Relaxed point defects in KV4Mg2Si8O24 (P2)

Each is one defect in a periodic cell, named by the atoms that it adds and removes. Nearby atoms may have rearranged, and its site needn't be the most stable one. Unless it was free, the lattice is the bulk crystal's, which may come from another functional.

One O vacancy (K2Mg4O47Si16V8, net moment 1.7 μB), relaxed in r2SCAN:
77
Lattice="5.2662 -9.1038 -0.0029 -5.2662 -9.1038 0.0029 -3.6264 0 -9.9912" pbc="T T T"
O -0.924 -13.659 -8.362
O -2.305 -11.445 -8.356
O 0.362 -11.396 -8.354
O -4.886 -6.817 -8.366
O -2.288 -6.785 -8.36
O -2.304 -2.311 -8.352
O -2.291 -15.884 -8.345
O -4.904 -11.399 -8.345
O -3.57 -9.112 -8.318
O 1.696 -9.096 -8.283
O 0.38 -6.786 -8.348
O -0.951 -4.549 -8.329
Si -6.234 -12.122 -7.758
Si -0.96 -12.135 -7.77
Si -3.587 -10.631 -7.761
Si -3.577 -7.591 -7.772
Si -6.207 -6.083 -7.771
Si -0.957 -6.083 -7.755
Si -3.602 -1.52 -7.756
Si -3.589 -16.673 -7.745
O -0.899 -15.19 -6.161
O -0.958 -12.117 -6.15
O -3.578 -7.544 -6.152
O -3.568 -10.654 -6.144
O 1.69 -10.669 -6.136
O 1.678 -7.517 -6.13
O -0.947 -6.098 -6.137
O -0.967 -2.967 -6.144
O -3.499 -13.587 -5.988
O -0.868 -9.045 -6.007
O -3.52 -4.484 -6.01
V -1.794 -16.741 -4.97
V -1.81 -13.668 -5.021
V -4.441 -12.253 -5.007
V 0.808 -12.3 -5.01
Mg -1.811 -10.543 -5.018
V -4.462 -9.089 -4.991
V 0.837 -9.111 -4.999
V -1.798 -7.751 -5.006
Mg -4.427 -5.995 -5.014
Mg 0.82 -5.979 -5.009
V -1.808 -4.571 -5.004
Mg -1.849 -1.535 -4.937
O 2.563 -9.081 -4.135
O -0.102 -13.603 -4.008
O -2.719 -9.043 -4.025
O -0.119 -4.481 -4.031
O -2.684 -15.158 -3.86
O -2.661 -12.097 -3.873
O -5.351 -10.658 -3.874
O -0.04 -10.672 -3.883
O -0.01 -7.557 -3.876
O -5.296 -7.524 -3.864
O -2.676 -6.122 -3.876
O -2.686 -3.047 -3.854
Si -2.669 -12.112 -2.258
Si -0.026 -10.644 -2.26
Si -0.012 -7.601 -2.253
Si -2.654 -6.119 -2.259
Si -0.052 -1.524 -2.256
Si -0.034 -16.688 -2.246
Si 2.596 -12.168 -2.238
Si 2.606 -6.059 -2.245
O -1.313 -15.859 -1.662
O -2.692 -13.638 -1.657
O -4.002 -11.39 -1.674
O -1.331 -11.414 -1.663
O 1.262 -11.448 -1.662
O -5.358 -9.107 -1.708
O -0.001 -9.122 -1.715
O -3.98 -6.835 -1.654
O -1.311 -6.812 -1.67
O 1.285 -6.804 -1.667
O -2.671 -4.592 -1.661
O -1.335 -2.344 -1.663
K 0 -13.664 -0.011
K 0.006 -4.558 -0.013
